Relaxed point defects in Te2Sb2O12Na2FH (Imm2)

Each is one defect in a periodic cell, named by the atoms that it adds and removes. Nearby atoms may have rearranged, and its site needn't be the most stable one. Unless it was free, the lattice is the bulk crystal's, which may come from another functional.

One F vacancy (F3H4Na8O48Sb8Te8, charge +1), loosely relaxed in r2SCAN:
79
Lattice="-7.1696 7.2586 0 -7.1696 -7.2586 0 -7.1696 0 10.117" pbc="T T T"
Te -7.168 -1.802 0.011
Te -7.168 1.799 0.012
O -14.334 0 0.701
O -7.17 -0.001 0.795
O -8.547 -5.069 1.23
O -12.954 -2.199 1.225
O -8.57 -2.205 1.224
O -5.767 -2.202 1.225
O -12.957 2.201 1.224
O -8.569 2.207 1.224
O -5.767 2.201 1.224
O -8.55 5.069 1.232
O -10.752 -3.632 1.731
H -14.423 -0.003 1.656
O -10.753 3.631 1.728
H -7.171 -0.001 2.344
Sb -12.544 -3.634 2.535
Sb -8.964 -3.628 2.536
Sb -12.539 3.634 2.538
Sb -8.966 3.628 2.537
O -7.168 -3.608 3.334
F -7.172 -0.001 3.325
O -7.169 3.606 3.335
O -9.38 -2.205 3.835
O -4.96 -2.201 3.835
O -9.378 2.201 3.833
O -4.958 2.2 3.834
O -9.328 -5.057 3.856
O -12.176 -2.207 3.855
O -12.179 2.202 3.854
O -9.326 5.057 3.856
O -10.785 0.001 4.377
O -3.551 -0.001 4.382
Na -7.171 -1.65 4.878
Na -7.171 1.648 4.879
Te -10.744 -5.457 5.061
Te -10.764 -1.8 5.061
Te -10.764 1.804 5.057
Te -10.744 5.452 5.058
Na -14.338 -1.935 5.187
Na -14.338 1.934 5.187
O -10.753 -3.629 5.81
O -10.753 3.629 5.814
O -12.157 -5.816 6.287
O -16.522 -1.454 6.313
O -12.157 -1.455 6.312
O -9.351 -1.441 6.286
O -9.353 1.442 6.286
O -16.52 1.455 6.315
O -12.156 1.455 6.313
O -12.155 5.818 6.286
O -14.338 0 6.781
O -7.17 0 6.779
H -10.752 -3.63 7.382
H -10.752 3.629 7.385
Sb -16.124 0 7.595
Sb -12.548 -0.001 7.591
Sb -8.957 0 7.577
Sb -5.384 0.001 7.576
F -10.752 -3.631 8.364
O -17.932 -0.001 8.373
O -10.745 -0.001 8.377
F -10.753 3.629 8.366
O -12.953 -5.848 8.908
O -15.732 -1.402 8.918
O -12.945 -1.402 8.917
O -8.553 -1.416 8.908
O -15.732 1.399 8.919
O -12.944 1.398 8.918
O -8.556 1.413 8.908
O -12.956 5.845 8.908
O -14.339 -3.576 9.355
O -14.339 3.573 9.354
Na -17.907 -1.953 9.948
Na -10.769 -1.956 9.946
Na -17.906 1.952 9.947
Na -10.77 1.953 9.948
Te -14.338 -5.32 10.065
Te -14.338 5.316 10.071

One O vacancy (F4H4Na8O47Sb8Te8, charge +2), loosely relaxed in r2SCAN:
79
Lattice="-7.1696 7.2586 0 -7.1696 -7.2586 0 -7.1696 0 10.117" pbc="T T T"
Te -7.169 1.547 0.087
Te -7.168 5.71 0.083
O -7.165 -0.119 0.898
O -14.342 0.118 0.898
O -8.549 2.255 1.133
O -5.79 2.266 1.126
O -8.548 4.991 1.122
O -5.788 5.002 1.131
O -8.578 -5.013 1.181
O -8.576 -2.243 1.182
O -5.758 -2.245 1.179
O -12.931 2.243 1.181
O -10.772 -3.627 1.71
O -10.734 3.628 1.709
Sb -12.535 -3.628 2.538
Sb -8.974 -3.628 2.532
H -7.168 -0.11 2.523
H -14.339 0.111 2.523
Sb -12.533 3.629 2.53
Sb -8.971 3.629 2.537
O -7.169 -3.629 3.307
O -7.169 3.631 3.284
F -14.339 0.039 3.48
F -7.168 -0.038 3.48
O -9.369 -5.058 3.822
O -12.163 -2.181 3.805
O -9.368 -2.201 3.824
O -4.967 -2.203 3.824
O -12.137 2.201 3.823
O -9.345 2.184 3.807
O -4.993 2.182 3.805
O -9.347 5.077 3.804
O -10.753 0.001 4.367
O -3.584 0.001 4.365
Te -10.762 -5.461 5.041
Te -10.762 -1.797 5.04
Na -7.166 -1.754 4.965
Na -14.34 -1.706 4.955
Na -7.169 1.708 4.955
Na -14.336 1.755 4.966
Te -10.743 1.798 5.042
Te -10.744 5.464 5.042
O -10.791 -3.629 5.771
O -10.716 3.631 5.773
O -12.169 -5.806 6.278
O -12.169 -1.45 6.277
O -9.363 -1.47 6.297
O -16.506 -1.45 6.278
O -16.531 1.474 6.298
O -12.144 1.475 6.3
O -9.338 1.454 6.281
O -12.144 5.788 6.299
O -14.337 0.017 6.77
O -7.168 -0.014 6.768
H -10.785 -3.63 7.349
H -10.722 3.631 7.352
Sb -16.133 0.006 7.542
Sb -12.54 0.005 7.541
Sb -8.963 -0.004 7.542
Sb -5.373 -0.004 7.542
F -10.77 -3.63 8.328
F -10.74 3.631 8.331
O -17.922 0.001 8.364
O -10.752 -0.001 8.366
O -12.957 -5.923 8.934
O -8.517 -1.454 8.887
O -15.722 -1.335 8.934
O -12.955 -1.339 8.93
O -8.553 1.337 8.934
O -15.687 1.455 8.891
O -12.989 1.452 8.891
O -12.986 5.804 8.889
O -14.34 -3.629 9.269
Na -17.887 -1.966 9.92
Na -10.791 -1.971 9.916
Na -17.963 1.968 9.917
Na -10.717 1.97 9.918
Te -14.339 -5.357 10.084
Te -14.338 -1.9 10.084

One O vacancy (F4H4Na8O47Sb8Te8, charge +1, atomic moments summing to 0.7 μB), loosely relaxed in r2SCAN:
79
Lattice="-7.1696 7.2586 0 -7.1696 -7.2586 0 -7.1696 0 10.117" pbc="T T T"
Te -7.168 1.706 0.041
Te -7.168 5.571 0.047
O -14.34 0.043 0.813
O -7.166 -0.032 0.804
O -8.57 -5.041 1.206
O -12.919 -2.226 1.191
O -8.567 -2.211 1.208
O -5.768 -2.212 1.207
O -12.938 2.216 1.206
O -8.594 2.218 1.199
O -5.741 2.224 1.195
O -8.588 5.027 1.186
O -10.754 -3.625 1.721
O -10.753 3.632 1.723
H -7.169 -0.043 2.426
H -14.34 0.051 2.435
Sb -12.532 -3.631 2.541
Sb -8.969 -3.627 2.531
Sb -12.54 3.631 2.529
Sb -8.973 3.626 2.54
O -7.169 -3.63 3.316
O -7.168 3.631 3.297
F -14.34 0.014 3.399
F -7.17 -0.01 3.391
O -9.366 -5.054 3.827
O -12.155 -2.194 3.827
O -9.363 -2.204 3.83
O -4.973 -2.205 3.83
O -12.141 2.205 3.827
O -9.351 2.195 3.832
O -4.986 2.195 3.83
O -9.354 5.064 3.825
O -10.753 0 4.369
O -3.584 0.001 4.368
Na -14.338 -1.698 4.938
Na -7.168 -1.707 4.925
Na -14.338 1.711 4.93
Na -7.168 1.697 4.937
Te -10.755 -5.458 5.047
Te -10.755 -1.8 5.046
Te -10.752 1.8 5.048
Te -10.752 5.46 5.047
O -10.772 -3.629 5.793
O -10.735 3.631 5.792
O -12.159 -5.809 6.286
O -9.352 -1.456 6.286
O -16.516 -1.448 6.283
O -12.159 -1.447 6.284
O -9.348 1.449 6.287
O -16.522 1.457 6.285
O -12.154 1.458 6.286
O -12.154 5.801 6.287
O -14.338 0.004 6.767
O -7.168 -0.004 6.767
H -10.777 -3.629 7.363
H -10.731 3.631 7.363
Sb -16.13 0.002 7.556
Sb -12.546 0.002 7.557
Sb -8.96 -0.002 7.556
Sb -5.377 -0.003 7.556
F -10.767 -3.63 8.344
F -10.741 3.63 8.344
O -17.925 -0.002 8.363
O -10.751 -0.004 8.364
O -12.95 -5.891 8.92
O -15.727 -1.373 8.917
O -12.949 -1.375 8.915
O -8.548 -1.447 8.875
O -15.725 1.443 8.874
O -12.952 1.442 8.874
O -8.557 1.37 8.92
O -12.957 5.811 8.875
O -14.339 -3.627 9.344
Na -17.894 -1.955 9.935
Na -10.781 -1.957 9.934
Na -17.949 1.955 9.937
Na -10.728 1.956 9.935
Te -14.338 -5.391 10.096
Te -14.338 -1.859 10.097

One H vacancy (F4H3Na8O48Sb8Te8, charge -1), loosely relaxed in r2SCAN:
79
Lattice="-7.1696 7.2586 0 -7.1696 -7.2586 0 -7.1696 0 10.117" pbc="T T T"
Te -7.169 -5.451 0.006
Te -7.169 -1.835 0.001
Te -7.169 1.837 0.001
Te -7.169 5.454 0.006
O -14.337 0.001 0.652
O -7.168 0.001 0.755
O -8.59 -5.054 1.203
O -12.917 -2.203 1.203
O -8.571 -2.182 1.244
O -5.766 -2.182 1.242
O -12.917 2.205 1.202
O -8.571 2.185 1.243
O -5.767 2.186 1.242
O -8.591 5.056 1.204
O -10.754 -3.629 1.711
O -10.754 3.631 1.712
H -7.166 0.001 2.294
Sb -12.539 -3.616 2.526
Sb -8.969 -3.641 2.526
Sb -12.541 3.617 2.524
Sb -8.968 3.643 2.525
O -7.17 -3.618 3.307
F -7.165 0 3.282
O -7.169 3.617 3.307
F -14.336 -0.008 3.641
O -9.377 -5.034 3.846
O -12.132 -2.226 3.847
O -9.359 -2.216 3.843
O -4.979 -2.217 3.842
O -12.131 2.225 3.845
O -9.36 2.216 3.841
O -4.98 2.215 3.841
O -9.378 5.032 3.848
O -10.731 0 4.365
O -3.607 0 4.365
Na -7.169 -1.677 4.874
Na -14.34 -1.646 4.873
Na -14.34 1.638 4.863
Na -7.169 1.676 4.873
Te -10.755 -5.461 5.056
Te -10.755 -1.797 5.056
Te -10.755 1.797 5.057
Te -10.755 5.464 5.058
O -10.754 -3.629 5.823
O -10.755 3.63 5.822
O -12.165 -5.818 6.284
O -16.538 -1.447 6.31
O -12.142 -1.445 6.308
O -9.345 -1.439 6.285
O -16.537 1.448 6.309
O -12.144 1.447 6.308
O -9.345 1.442 6.285
O -12.166 5.819 6.285
O -14.341 0 6.824
O -7.17 0.001 6.767
H -10.754 -3.628 7.361
H -10.755 3.629 7.361
Sb -16.131 0 7.586
Sb -12.552 0.001 7.586
Sb -8.956 0.001 7.582
Sb -5.385 0.001 7.582
F -10.754 -3.628 8.349
F -10.755 3.629 8.349
O -17.928 0.001 8.387
O -10.753 0.001 8.384
O -12.949 -5.818 8.87
O -15.739 -1.418 8.91
O -12.94 -1.419 8.909
O -8.56 -1.439 8.87
O -15.738 1.418 8.91
O -12.941 1.419 8.909
O -8.559 1.44 8.871
O -12.949 5.818 8.87
O -14.339 -3.63 9.432
O -14.339 3.632 9.431
Na -17.94 -1.958 9.944
Na -10.737 -1.956 9.944
Na -17.939 1.959 9.944
Na -10.738 1.956 9.944

One Te vacancy (F4H4Na8O48Sb8Te7, charge -6), loosely relaxed in r2SCAN:
79
Lattice="-7.1696 7.2586 0 -7.1696 -7.2586 0 -7.1696 0 10.117" pbc="T T T"
Te -7.169 1.849 0.014
Te -7.17 5.494 0.023
Te -7.169 -1.909 0.076
O -14.338 -0.048 0.728
O -7.167 0.038 0.784
O -12.95 -2.223 1.245
O -8.558 5.037 1.247
O -8.57 2.181 1.253
O -5.766 2.183 1.25
O -8.776 -5.18 1.446
O -8.592 -2.023 1.382
O -5.745 -2.024 1.379
O -12.732 2.079 1.441
O -10.792 -3.423 1.742
O -10.715 3.832 1.743
H -14.336 -0.038 1.755
H -7.165 0.036 2.145
Sb -8.943 -3.67 2.468
Sb -5.399 -3.671 2.465
Sb -12.538 -3.625 2.517
Sb -8.969 3.633 2.516
F -7.163 0.042 3.199
F -14.331 -0.193 3.256
O -7.169 3.53 3.335
O -7.17 -3.517 3.37
O -9.47 2.167 3.72
O -4.869 2.167 3.719
O -12.224 -2.287 3.929
O -9.431 -2.249 3.884
O -12.078 5.01 3.883
O -9.287 4.971 3.929
O -9.31 -4.92 4.06
O -12.197 2.339 4.058
O -10.909 -0.034 4.354
O -3.429 -0.032 4.356
Na -14.338 1.548 4.468
Na -7.167 -1.664 4.772
Na -14.343 -1.625 4.846
Na -7.167 1.581 4.861
Te -10.75 -5.483 5.063
Te -10.805 -1.823 5.095
Te -10.758 1.772 5.066
Te -10.705 5.437 5.097
O -10.901 -3.65 5.887
O -10.608 3.608 5.886
O -12.25 -5.966 6.049
O -9.259 1.292 6.05
O -9.446 -1.455 6.349
O -16.438 -1.432 6.295
O -12.243 -1.431 6.293
O -12.066 5.805 6.348
O -12.047 1.45 6.423
O -16.637 1.453 6.427
O -7.171 -0.237 6.661
O -14.341 0.07 6.814
H -10.813 -3.613 7.356
H -10.689 3.645 7.355
Sb -16.132 -0.004 7.644
Sb -12.549 -0.004 7.643
Sb -8.902 0.038 7.622
Sb -5.44 0.039 7.621
F -10.733 -3.56 8.355
O -17.911 -0.108 8.377
O -10.771 -0.109 8.377
F -10.766 3.701 8.354
O -12.92 -5.757 8.656
O -8.589 1.5 8.656
O -8.558 -1.483 8.89
O -15.725 1.457 8.912
O -12.955 1.458 8.91
O -12.953 5.776 8.887
O -15.727 -1.346 8.977
O -12.954 -1.348 8.973
O -14.34 3.638 9.473
O -14.342 -3.603 9.667
Na -18.417 2.034 9.917
Na -10.254 2.042 9.92
Na -17.947 -1.9 9.971
Na -10.729 -1.905 9.972

One Te vacancy (F4H4Na8O48Sb8Te7, charge -5, atomic moments summing to 0.9 μB), loosely relaxed in r2SCAN:
79
Lattice="-7.1696 7.2586 0 -7.1696 -7.2586 0 -7.1696 0 10.117" pbc="T T T"
Te -7.17 -1.882 0.043
Te -7.169 1.857 0.029
Te -7.17 5.49 0.058
O -14.338 -0.062 0.768
O -7.168 0.037 0.768
O -12.931 -2.231 1.255
O -8.554 2.169 1.285
O -5.782 2.169 1.283
O -8.579 5.029 1.255
O -8.685 -5.127 1.375
O -8.573 -2.057 1.36
O -5.766 -2.058 1.359
O -12.821 2.132 1.372
O -10.79 -3.472 1.773
H -14.337 -0.07 1.806
O -10.719 3.787 1.774
H -7.165 0.025 2.175
Sb -8.935 -3.684 2.473
Sb -5.405 -3.685 2.472
Sb -12.539 -3.637 2.535
Sb -8.969 3.624 2.535
F -7.164 0.024 3.205
F -14.336 -0.15 3.26
O -7.17 3.573 3.347
O -7.17 -3.558 3.404
O -9.392 2.172 3.8
O -4.949 2.172 3.801
O -12.223 -2.265 3.931
O -9.414 -2.273 3.897
O -12.093 4.984 3.897
O -9.288 4.995 3.932
O -9.366 -4.985 3.986
O -12.145 2.273 3.985
O -10.81 -0.038 4.378
O -3.528 -0.038 4.377
Na -14.341 1.564 4.543
Na -7.167 -1.701 4.718
Na -7.174 1.6 4.838
Na -14.338 -1.591 4.865
Te -10.769 -5.487 5.073
Te -10.801 -1.834 5.088
Te -10.741 1.772 5.072
Te -10.709 5.428 5.091
O -10.898 -3.655 5.883
O -10.611 3.604 5.881
O -12.224 -5.93 6.168
O -9.287 1.328 6.168
O -16.487 -1.398 6.327
O -12.19 -1.395 6.326
O -9.45 -1.523 6.368
O -16.584 1.465 6.374
O -12.094 1.464 6.374
O -12.061 5.735 6.369
O -7.17 -0.315 6.565
O -14.34 0.049 6.854
H -10.862 -3.611 7.338
H -10.64 3.646 7.335
Sb -8.863 -0.057 7.567
Sb -5.475 -0.056 7.567
Sb -16.152 0.05 7.657
Sb -12.529 0.051 7.658
F -10.846 -3.584 8.343
F -10.653 3.674 8.341
O -17.993 0.079 8.376
O -10.686 0.079 8.374
O -13.267 -5.887 8.626
O -8.24 1.371 8.624
O -8.56 -1.496 8.9
O -15.724 1.511 8.906
O -12.954 1.513 8.905
O -12.949 5.763 8.899
O -15.799 -1.272 9.012
O -12.881 -1.273 9.011
O -14.339 -3.508 9.443
O -14.339 3.653 9.503
Na -18.646 2.053 9.801
Na -10.023 2.055 9.8
Na -17.943 -1.91 10.01
Na -10.739 -1.902 10.016

One Sb vacancy (F4H4Na8O48Sb7Te8, charge -5), loosely relaxed in r2SCAN:
79
Lattice="-7.1696 7.2586 0 -7.1696 -7.2586 0 -7.1696 0 10.117" pbc="T T T"
Te -7.137 -5.431 0.02
Te -7.193 -1.797 0.008
Te -7.195 1.796 0.008
Te -7.137 5.429 0.019
O -14.181 0 0.784
O -7.322 -0.001 0.924
O -12.839 -2.238 1.17
O -12.841 2.237 1.173
O -8.573 -2.257 1.275
O -5.81 -2.174 1.321
O -5.811 2.175 1.32
O -8.574 2.257 1.275
O -8.439 -5.175 1.381
O -8.439 5.174 1.38
O -10.708 -3.743 1.711
O -10.708 3.743 1.712
H -7.256 -0.001 2.248
H -14.227 0 2.318
Sb -12.503 -3.646 2.525
Sb -12.505 3.646 2.526
Sb -8.941 -3.689 2.568
Sb -8.94 3.69 2.568
F -14.228 0.001 3.306
F -7.202 0.001 3.321
O -7.134 -3.661 3.366
O -7.133 3.661 3.364
O -12.052 -2.189 3.707
O -12.055 2.193 3.713
O -9.346 -5.099 3.888
O -9.349 -2.293 3.875
O -4.957 -2.199 3.851
O -4.959 2.201 3.852
O -9.35 2.295 3.875
O -9.345 5.1 3.889
O -10.551 0.002 4.249
O -3.576 0.002 4.405
Na -7.202 -1.653 4.881
Na -7.2 1.654 4.882
Te -10.765 -5.455 5.101
Te -10.749 -1.75 5.076
Na -14.113 -1.583 5.076
Na -14.109 1.586 5.08
Te -10.748 1.751 5.079
Te -10.764 5.461 5.101
O -10.781 -3.655 5.808
O -10.778 3.66 5.806
O -12.254 -5.835 6.247
O -9.231 -1.459 6.234
O -12.097 -1.426 6.209
O -12.094 1.437 6.219
O -9.229 1.462 6.234
O -12.256 5.84 6.244
O -16.67 -1.501 6.422
O -16.668 1.504 6.42
O -14.501 0.001 6.614
O -7.186 0 6.852
H -10.796 -3.64 7.219
H -10.794 3.648 7.213
Sb -16.05 0.001 7.61
Sb -9.019 0 7.593
Sb -5.383 0.001 7.588
F -10.789 -3.651 8.248
F -10.788 3.659 8.244
O -17.941 0 8.349
O -10.675 0.001 8.381
O -12.917 -5.827 8.897
O -13.116 -1.391 8.918
O -13.125 1.378 8.918
O -12.92 5.824 8.892
O -15.876 -1.399 9.025
O -8.514 -1.407 8.961
O -15.881 1.401 9.026
O -8.51 1.406 8.959
O -14.411 -3.658 9.493
Na -11.028 -1.824 9.534
Na -11.037 1.83 9.518
O -14.41 3.656 9.49
Na -17.927 -2.022 9.891
Na -17.929 2.025 9.893

One Sb vacancy (F4H4Na8O48Sb7Te8, charge -4, atomic moments summing to 0.8 μB), loosely relaxed in r2SCAN:
79
Lattice="-7.1696 7.2586 0 -7.1696 -7.2586 0 -7.1696 0 10.117" pbc="T T T"
Te -7.152 -5.432 0.017
Te -7.194 -1.802 0.012
Te -7.196 1.803 0.013
Te -7.15 5.43 0.016
O -14.217 0 0.782
O -7.311 0 0.915
O -12.857 -2.22 1.181
O -12.859 2.222 1.182
O -8.565 -2.247 1.279
O -5.787 -2.182 1.29
O -8.566 2.248 1.281
O -5.786 2.183 1.287
O -8.467 -5.165 1.359
O -8.466 5.165 1.358
O -10.707 -3.718 1.713
O -10.707 3.72 1.713
H -14.246 0.001 2.325
H -7.253 0 2.252
Sb -12.505 -3.645 2.516
Sb -12.503 3.645 2.519
Sb -8.938 -3.689 2.563
Sb -8.938 3.69 2.564
F -14.238 0.002 3.314
F -7.196 0.001 3.304
O -7.13 -3.651 3.354
O -7.13 3.652 3.353
O -12.056 -2.205 3.731
O -12.057 2.205 3.732
O -4.944 -2.192 3.838
O -4.944 2.193 3.837
O -9.326 -5.092 3.896
O -9.342 -2.287 3.877
O -9.341 2.289 3.878
O -9.324 5.095 3.895
O -10.557 0.002 4.251
O -3.557 0.001 4.404
Na -7.185 -1.649 4.868
Na -7.185 1.652 4.869
Te -10.754 -5.456 5.092
Te -10.742 -1.75 5.075
Na -14.102 -1.604 5.065
Na -14.102 1.61 5.065
Te -10.741 1.753 5.075
Te -10.753 5.458 5.09
O -10.764 -3.66 5.812
O -10.761 3.664 5.813
O -9.234 -1.458 6.243
O -12.079 -1.426 6.229
O -12.08 1.441 6.235
O -9.236 1.459 6.245
O -12.226 -5.838 6.254
O -12.225 5.843 6.252
O -16.628 -1.464 6.402
O -16.63 1.47 6.405
O -14.508 0.002 6.645
O -7.181 0.001 6.817
H -10.8 -3.644 7.234
H -10.799 3.651 7.229
Sb -8.997 -0.002 7.58
Sb -5.403 0.001 7.588
Sb -16.103 0.003 7.663
F -10.797 3.668 8.249
F -10.797 -3.659 8.252
O -17.965 0 8.373
O -10.672 -0.004 8.402
O -12.937 -5.827 8.892
O -13.134 -1.386 8.896
O -8.526 -1.408 8.943
O -13.148 1.368 8.896
O -8.528 1.404 8.944
O -12.937 5.826 8.889
O -15.884 -1.407 9.026
O -15.889 1.41 9.029
O -14.409 -3.657 9.484
Na -11.061 1.855 9.543
O -14.406 3.656 9.483
Na -11.045 -1.854 9.571
Na -17.939 -2.024 9.909
Na -17.941 2.026 9.909

One interstitial F atom (F5H4Na8O48Sb8Te8, charge +1), loosely relaxed in r2SCAN:
81
Lattice="-7.1696 7.2586 0 -7.1696 -7.2586 0 -7.1696 0 10.117" pbc="T T T"
O -14.329 -0.007 0.725
O -7.176 -0.007 0.739
O -8.553 -5.054 1.202
O -12.94 -2.232 1.187
O -8.584 -2.2 1.169
O -5.76 -2.186 1.184
O -12.939 2.217 1.195
O -8.582 2.186 1.173
O -5.761 2.173 1.186
O -8.556 5.041 1.194
O -10.75 -3.645 1.688
H -14.386 -0.006 1.722
O -10.753 3.63 1.689
H -7.158 -0.004 2.269
Sb -8.971 -3.614 2.502
Sb -5.364 -3.609 2.503
Sb -8.972 3.603 2.497
Sb -5.361 3.598 2.499
O -7.168 -3.551 3.279
F -14.313 -0.054 3.295
F -7.154 0.002 3.254
O -7.168 3.545 3.269
O -9.332 -5.012 3.85
O -12.167 -2.258 3.839
O -9.38 -2.183 3.797
O -4.955 -2.187 3.809
O -9.38 2.174 3.793
O -4.959 2.176 3.805
O -9.336 5.006 3.837
O -12.172 2.254 3.854
O -10.806 -0.002 4.354
O -3.536 -0.002 4.355
Na -7.166 -1.616 4.817
Na -7.168 1.621 4.825
Na -14.336 -2.094 4.936
Te -10.743 -5.46 5.036
Te -10.766 -1.805 5.028
Te -10.759 1.799 5.033
Na -14.339 2.148 5.028
Te -10.734 5.457 5.034
F -14.34 0.021 5.07
O -10.755 -3.629 5.794
O -10.733 3.628 5.795
O -12.151 -5.823 6.269
O -16.508 -1.456 6.292
O -12.153 -1.457 6.297
O -9.358 -1.44 6.262
O -9.342 1.431 6.257
O -16.537 1.466 6.314
O -12.127 1.468 6.319
O -12.136 5.812 6.274
O -7.162 -0.011 6.727
O -14.335 0.062 6.824
H -10.755 -3.633 7.362
H -10.74 3.626 7.362
Sb -8.931 -0.005 7.549
Sb -16.211 -0.003 7.576
Sb -12.458 -0.002 7.577
Sb -5.394 -0.005 7.552
F -10.755 -3.635 8.345
F -10.745 3.625 8.346
O -17.965 -0.009 8.399
O -10.7 -0.007 8.395
O -15.715 -1.409 8.849
O -12.958 -5.861 8.891
O -12.949 -1.404 8.859
O -8.538 -1.42 8.877
O -15.724 1.392 8.864
O -12.942 1.389 8.872
O -8.536 1.403 8.883
O -12.959 5.843 8.884
O -14.331 -3.592 9.341
O -14.333 3.577 9.34
Na -17.93 -1.967 9.941
Na -10.746 -1.966 9.933
Na -17.931 1.959 9.945
Na -10.736 1.955 9.938
Te -14.333 -5.348 10.066
Te -14.337 -1.812 10.082
Te -14.337 1.796 10.086
Te -14.335 5.336 10.059

One interstitial F atom (F5H4Na8O48Sb8Te8, charge -1), loosely relaxed in r2SCAN:
81
Lattice="-7.1696 7.2586 0 -7.1696 -7.2586 0 -7.1696 0 10.117" pbc="T T T"
Na -3.604 -1.691 0.058
Na -3.59 1.677 0.075
O -14.322 -0.001 0.738
O -7.22 -0.002 0.734
O -8.545 -5.065 1.235
O -12.93 -2.197 1.204
O -8.615 -2.197 1.201
O -5.832 -2.199 1.239
F -3.683 -0.011 1.225
O -12.93 2.193 1.204
O -8.613 2.195 1.201
O -5.832 2.197 1.241
O -8.544 5.063 1.235
O -10.77 -3.644 1.713
O -10.771 3.639 1.714
H -14.383 -0.002 2.281
H -7.133 -0.002 2.296
Sb -8.984 -3.635 2.508
Sb -5.388 -3.625 2.508
Sb -8.984 3.634 2.507
Sb -5.384 3.623 2.51
O -7.186 -3.634 3.312
F -14.361 -0.001 3.269
F -7.164 -0.001 3.278
O -7.186 3.632 3.31
O -9.37 -5.037 3.843
O -12.157 -2.206 3.816
O -9.379 -2.208 3.816
O -12.157 2.206 3.816
O -9.379 2.206 3.817
O -9.371 5.034 3.843
O -5.003 -2.229 3.85
O -5.005 2.226 3.851
O -10.765 -0.001 4.347
O -3.604 0 4.379
Na -14.351 -1.673 4.858
Na -7.185 -1.678 4.863
Na -14.35 1.671 4.859
Na -7.184 1.676 4.862
Te -10.769 -5.462 5.042
Te -10.769 -1.801 5.04
Te -10.768 1.798 5.043
Te -10.768 5.463 5.043
O -10.766 -3.625 5.795
O -10.767 3.625 5.793
O -12.169 -5.809 6.286
O -16.533 -1.448 6.28
O -12.184 -1.439 6.259
O -9.35 -1.439 6.257
O -16.534 1.448 6.28
O -12.185 1.439 6.261
O -9.349 1.44 6.261
O -12.171 5.808 6.285
O -14.356 -0.001 6.754
O -7.179 0 6.752
H -10.77 -3.588 7.399
H -10.768 3.585 7.4
Sb -16.144 -0.001 7.566
Sb -12.565 -0.001 7.572
Sb -8.969 -0.001 7.569
Sb -5.394 -0.001 7.568
O -10.766 -0.004 8.299
F -10.77 -3.566 8.371
O -17.938 0 8.358
F -10.768 3.563 8.372
O -12.955 -5.839 8.879
O -15.754 -1.424 8.876
O -12.985 -1.424 8.87
O -8.556 -1.421 8.872
O -15.753 1.42 8.877
O -12.984 1.418 8.873
O -8.558 1.415 8.877
O -12.954 5.836 8.878
O -14.356 -3.632 9.399
O -14.353 3.628 9.401
Na -17.937 -2.027 9.916
Na -17.935 2.021 9.915
Te -14.348 -5.43 10.1
Te -14.361 -1.832 10.1
Te -14.36 1.827 10.101
Te -14.349 5.428 10.098

One interstitial Na atom (F4H4Na9O48Sb8Te8, charge +1), loosely relaxed in r2SCAN:
81
Lattice="-7.1696 7.2586 0 -7.1696 -7.2586 0 -7.1696 0 10.117" pbc="T T T"
O -14.337 -0.004 0.758
O -7.186 -0.003 0.777
O -8.569 -5.068 1.22
O -12.93 -2.198 1.232
O -8.568 -2.192 1.229
O -12.928 2.192 1.228
O -8.567 2.185 1.23
O -8.572 5.062 1.218
O -5.769 -2.13 1.28
O -5.763 2.126 1.273
O -10.753 -3.642 1.708
O -10.754 3.636 1.708
H -7.436 -0.003 2.236
H -14.33 -0.003 2.33
Sb -12.534 -3.629 2.524
Sb -8.967 -3.634 2.521
Na -5.112 -0.014 2.533
Sb -12.534 3.619 2.524
Sb -8.967 3.627 2.521
F -7.257 -0.006 3.236
O -7.164 -3.618 3.312
F -14.333 -0.003 3.309
O -7.165 3.61 3.312
O -9.358 -5.059 3.831
O -9.367 -2.218 3.835
O -4.945 -2.147 3.783
O -4.948 2.137 3.783
O -9.37 2.209 3.833
O -9.356 5.049 3.836
O -12.153 -2.242 3.859
O -12.154 2.231 3.858
O -3.598 -0.005 4.344
O -10.768 -0.005 4.353
Na -14.324 -1.678 4.894
Na -7.223 -1.726 4.944
Na -14.33 1.672 4.896
Na -7.22 1.723 4.945
Te -10.736 -5.453 5.068
Te -10.755 -1.801 5.053
Te -10.755 1.791 5.053
Te -10.736 5.444 5.071
O -10.761 -3.638 5.801
O -10.761 3.629 5.802
O -12.156 -5.822 6.272
O -16.501 -1.439 6.28
O -12.148 -1.449 6.298
O -9.349 -1.445 6.283
O -16.5 1.43 6.278
O -12.147 1.442 6.299
O -9.346 1.438 6.282
O -12.157 5.813 6.272
O -14.327 -0.004 6.786
O -7.161 -0.003 6.762
H -10.761 -3.671 7.354
H -10.762 3.662 7.356
Sb -16.115 -0.002 7.582
Sb -12.541 -0.005 7.586
Sb -8.945 -0.003 7.577
Sb -5.374 -0.005 7.574
F -10.752 -3.699 8.335
F -10.752 3.69 8.337
O -17.914 -0.004 8.358
O -10.74 -0.004 8.375
O -12.938 -5.853 8.897
O -15.722 -1.423 8.895
O -12.927 -1.409 8.925
O -8.543 -1.428 8.883
O -15.723 1.415 8.898
O -12.932 1.4 8.923
O -8.545 1.422 8.884
O -12.936 5.843 8.899
O -14.296 -3.632 9.434
O -14.298 3.625 9.433
Na -10.692 -2.039 9.836
Na -10.71 2.026 9.836
Na -17.926 -1.918 9.954
Na -17.928 1.911 9.952
Te -14.33 -5.442 10.113
Te -14.337 -1.841 10.108
Te -14.338 1.836 10.11
Te -14.329 5.434 10.113
